Relaxed surfaces of NBe4C3BSi3 (R3m)

Miller indices refer to the conventional cell with roughly a = 3.1 Å, c = 37.6 Å. A slab's termination, or an adsorbate's site, needn't be the most stable one. Unless it was free, the lattice is the bulk crystal's, which may come from another functional.

A (0001) slab (1 B, 4 Be, 3 C, 1 N and 3 Si atoms), relaxed in r2SCAN with the first 3 atoms held:
12
Lattice="3.0971 0 0 -1.5486 2.6822 0 0 0 24.9485" pbc="T T F"
Si 0 0 10.925
C 0 0 12.826
Si 1.549 0.894 13.434
Be 0 0 6.977
C 0 1.788 7.436
Be 1.549 0.894 8.063
Be 0 1.788 9.356
B 1.549 0.894 10.091
C 1.549 0.894 15.322
Si 0 1.788 15.959
N 0 1.788 17.718
Be 1.549 0.894 17.896

A (11-20) slab (7 B, 28 Be, 21 C, 7 N and 21 Si atoms), relaxed in r2SCAN:
84
Lattice="5.3644 0 0 1.7881 12.5302 0 0 0 23.0114" pbc="T T F"
B 3.531 4.776 6.683
Be 1.789 4.037 6.766
Si 5.136 5.79 6.846
C 5.296 7.586 6.9
C 3.575 10.185 6.899
Be 5.511 1.645 7.039
C 1.785 2.242 7.008
Be 3.409 2.897 6.978
N 0.103 0.019 7.114
Si 3.751 8.417 7.081
Be 1.75 0.488 7.177
Si 1.989 10.895 7.182
Si 2.684 5.743 8.218
Be 4.455 4.125 8.349
B 0.871 4.926 8.294
Si 6.239 8.233 8.342
C 4.467 2.29 8.41
Be 0.91 2.948 8.448
C 2.652 7.643 8.361
C 6.235 10.142 8.421
Si 4.475 10.791 8.398
N 2.716 0.003 8.501
Be 4.46 0.406 8.503
Be 2.697 1.71 8.518
Be 1.793 4.205 9.934
B 3.558 4.953 9.908
Si 5.347 5.78 9.898
C 5.364 7.666 9.946
Be 1.791 0.378 10.017
Be 5.385 1.699 9.995
C 1.79 2.331 9.997
Be 3.582 2.964 9.98
Si 3.571 8.257 9.952
C 3.577 10.16 9.964
Si 1.793 10.774 9.993
N 1.787 12.528 10.018
N 2.682 0.002 11.506
Be 4.465 0.385 11.506
Be 2.685 1.721 11.506
C 4.472 2.332 11.506
Be 0.914 2.961 11.506
Be 4.468 4.207 11.506
B 0.879 4.962 11.506
Si 2.686 5.768 11.506
C 2.673 7.659 11.506
Si 6.242 8.244 11.506
C 6.244 10.143 11.506
Si 4.463 10.773 11.506
Be 1.791 0.378 12.995
Be 5.385 1.699 13.016
C 1.79 2.331 13.015
Be 3.582 2.964 13.031
C 3.577 10.16 13.047
Si 1.793 10.774 13.018
N 1.787 12.528 12.994
Be 1.793 4.205 13.077
B 3.558 4.953 13.103
Si 5.347 5.78 13.114
C 5.364 7.666 13.066
Si 3.571 8.257 13.059
N 2.716 0.003 14.51
Be 4.46 0.406 14.509
Be 2.697 1.71 14.494
C 4.467 2.29 14.601
Be 0.91 2.948 14.564
C 2.652 7.643 14.65
C 6.235 10.142 14.59
Si 4.475 10.791 14.613
Be 4.455 4.125 14.663
B 0.871 4.926 14.717
Si 6.239 8.233 14.67
Si 2.684 5.743 14.793
Be 1.75 0.488 15.834
Si 1.989 10.895 15.83
N 0.103 0.019 15.897
Si 3.751 8.417 15.93
Be 5.511 1.645 15.973
C 1.785 2.242 16.003
Be 3.409 2.897 16.034
C 5.296 7.586 16.112
C 3.575 10.185 16.112
Be 1.789 4.037 16.246
Si 5.136 5.79 16.166
B 3.531 4.776 16.328

A (10-11) slab (4 B, 16 Be, 12 C, 4 N and 12 Si atoms), relaxed in r2SCAN with the first 19 atoms held:
48
Lattice="3.0971 0 0 -1.5486 12.562 0 0 0 24.1322" pbc="T T F"
Be 0 4.415 10.251
C 0 2.556 10.383
Be 0 0.645 10.52
C 1.549 10.457 10.716
Si 1.549 8.564 10.851
B 1.549 5.239 11.088
Be 1.549 3.23 11.232
C 0 8.022 11.786
Si 0 6.126 11.921
Be 0 2.071 12.211
N 0 0.384 12.331
Si 1.549 11.203 12.455
Be 1.549 4.606 12.926
C 1.549 2.747 13.059
Be 1.549 0.836 13.195
C 0 10.648 13.391
Si 0 8.755 13.526
B 0 5.43 13.764
Be 0 3.421 13.907
Be 0 1.657 7.072
N 0 0.027 7.216
Si 1.549 10.952 7.416
Be 1.549 4.152 7.59
C 1.549 2.345 7.726
Be 1.549 0.499 7.941
C 0 10.174 7.997
Si 0 8.229 8.164
B 0 5.032 8.282
Be 0 3.076 8.542
Si 1.549 5.904 9.12
C 1.549 7.798 9.13
Be 1.549 1.898 9.574
N 1.549 0.188 9.709
Si 0 11.02 9.843
C 1.549 8.218 14.444
Si 1.549 6.371 14.67
N 1.549 0.577 14.945
Be 1.549 2.264 14.857
Si 0 11.356 15.19
Be 0 1.026 15.543
C 0 2.877 15.716
Be 0 4.731 15.699
C 1.549 10.834 15.963
Si 1.549 9.02 16.289
Be 1.549 3.535 16.459
B 1.549 5.515 16.593
C 0 8.323 16.978
Si 0 6.59 17.157

A (10-17) slab (5 B, 20 Be, 15 C, 5 N and 15 Si atoms), relaxed in r2SCAN with the first 24 atoms held:
60
Lattice="3.0971 0 0 -1.5486 14.0062 0 0 0 26.2389" pbc="T T F"
Be 0 9.962 10.949
Si 1.549 7.651 11.103
Be 0 0.536 11.659
C 0 4.456 11.7
Be 0 11.926 11.967
B 1.549 1.617 12.118
C 0 7.496 12.18
Si 0 2.755 12.549
C 1.549 12.874 12.492
N 0 10.413 12.722
Si 0 5.798 13.028
Be 0 13.822 13.018
Be 1.549 11.161 13.348
Si 0 8.85 13.503
Be 1.549 1.734 14.059
C 1.549 5.654 14.1
Be 1.549 13.124 14.366
B 0 2.815 14.518
C 1.549 8.694 14.58
C 1.549 0.067 14.892
Si 1.549 3.953 14.949
N 1.549 11.611 15.122
Be 0 1.014 15.418
Si 1.549 6.996 15.428
Be 1.549 11.935 6.821
B 0 13.028 7.141
Be 0 9.415 7.394
Si 0 0.06 7.611
C 1.549 10.384 7.729
N 0 7.99 8.126
Be 0 11.311 8.188
Si 0 3.858 8.25
Be 1.549 8.66 8.631
Si 0 6.398 8.783
Be 0 13.29 9.21
C 1.549 3.335 9.261
B 0 0.442 9.598
Be 1.549 10.693 9.573
C 1.549 6.291 9.85
Si 1.549 1.603 10.038
C 0 11.685 10.09
N 1.549 9.237 10.394
Si 1.549 4.609 10.643
Be 1.549 12.607 10.595
Be 0 12.262 15.642
Si 1.549 10.023 15.826
Be 0 2.947 16.541
C 0 6.853 16.569
Be 1.549 0.244 16.745
C 0 9.905 16.774
B 1.549 3.974 17.077
C 0 1.153 17.3
Si 0 5.12 17.398
Be 1.549 2.064 17.695
N 0 12.719 17.748
Si 0 8.323 17.818
Be 1.549 13.439 17.935
Si 0 11 18.287
C 1.549 8.858 18.722
C 1.549 10.239 18.975
